Relaxed crystal structures

Be15MoS16 (I-42m), relaxed in r2SCAN:
{"group": "I-42m", "cell": {"a": 9.931, "c": 9.737}, "sites": [["Be", "2a", 0, 0, 0], ["Be", "4c", 0, 0.5, 0], ["Be", "8i", 0.2418, 0.2418, 0.0002], ["Be", "16j", 0.0013, 0.2539, 0.7505], ["Mo", "2b", 0, 0, 0.5], ["S", "8i", 0.1206, 0.1206, 0.1284], ["S", "8i", 0.1437, 0.1437, 0.6335], ["S", "16j", 0.1241, 0.3759, 0.377]]}

Be15CrS16 (R3m), relaxed in r2SCAN:
{"group": "R3m", "cell": {"a": 13.952, "c": 8.472}, "sites": [["Be", "9b", 0.084, 0.916, 0], ["Be", "9b", 0.1665, 0.8335, 0.6698], ["Be", "9b", 0.2482, 0.7518, 0.3394], ["Be", "18c", 0.08, 0.4125, 0.0032], ["Cr", "3a", 0, 0, 0.3434], ["S", "3a", 0, 0, 0.0713], ["S", "9b", 0.0834, 0.9166, 0.7505], ["S", "9b", 0.1657, 0.8343, 0.4212], ["S", "9b", 0.2409, 0.7591, 0.0914], ["S", "18c", 0.0856, 0.4166, 0.7525]]}

Be15WS16 (I-43m), relaxed in r2SCAN:
{"group": "I-43m", "cell": {"a": 9.839}, "sites": [["Be", "6b", 0, 0.5, 0.5], ["Be", "24g", 0.2458, 0.2458, 0.4984], ["W", "2a", 0, 0, 0], ["S", "8c", 0.3643, 0.3643, 0.3643], ["S", "24g", 0.1228, 0.1228, 0.374]]}

Be15MnS16 (I-43m), relaxed in r2SCAN:
{"group": "I-43m", "cell": {"a": 9.841}, "sites": [["Be", "6b", 0, 0.5, 0.5], ["Be", "24g", 0.2466, 0.2466, 0.4988], ["Mn", "2a", 0, 0, 0], ["S", "8c", 0.363, 0.363, 0.363], ["S", "24g", 0.123, 0.123, 0.3745]]}

Be15CoS16 (I-43m), relaxed in r2SCAN:
{"group": "I-43m", "cell": {"a": 9.804}, "sites": [["Be", "6b", 0, 0.5, 0.5], ["Be", "24g", 0.2478, 0.2478, 0.4993], ["Co", "2a", 0, 0, 0], ["S", "8c", 0.3675, 0.3675, 0.3675], ["S", "24g", 0.1238, 0.1238, 0.3746]]}

Be15VS16 (R3m), relaxed in r2SCAN:
{"group": "R3m", "cell": {"a": 13.887, "c": 8.571}, "sites": [["Be", "9b", 0.0846, 0.9154, 0], ["Be", "9b", 0.1663, 0.8337, 0.6711], ["Be", "9b", 0.2481, 0.7519, 0.3453], ["Be", "18c", 0.0009, 0.253, 0.3346], ["V", "3a", 0, 0, 0.3548], ["S", "3a", 0, 0, 0.6267], ["S", "9b", 0.0895, 0.9105, 0.2436], ["S", "9b", 0.1673, 0.8327, 0.9176], ["S", "9b", 0.2488, 0.7512, 0.591], ["S", "18c", 0.0013, 0.2494, 0.5856]]}

Be15TiS16 (I-43m), relaxed in r2SCAN:
{"group": "I-43m", "cell": {"a": 9.864}, "sites": [["Be", "6b", 0, 0.5, 0.5], ["Be", "24g", 0.2457, 0.2457, 0.4981], ["Ti", "2a", 0, 0, 0], ["S", "8c", 0.3606, 0.3606, 0.3606], ["S", "24g", 0.1225, 0.1225, 0.3743]]}

CuBe15S16 (I-42m), relaxed in r2SCAN:
{"group": "I-42m", "cell": {"a": 9.844, "c": 9.697}, "sites": [["Cu", "2a", 0, 0, 0], ["Be", "2b", 0, 0, 0.5], ["Be", "4c", 0, 0.5, 0], ["Be", "8i", 0.2455, 0.2455, 0.4992], ["Be", "16j", 0.0006, 0.2514, 0.751], ["S", "8i", 0.1224, 0.1224, 0.3726], ["S", "8i", 0.1344, 0.1344, 0.8724], ["S", "16j", 0.1245, 0.375, 0.6242]]}
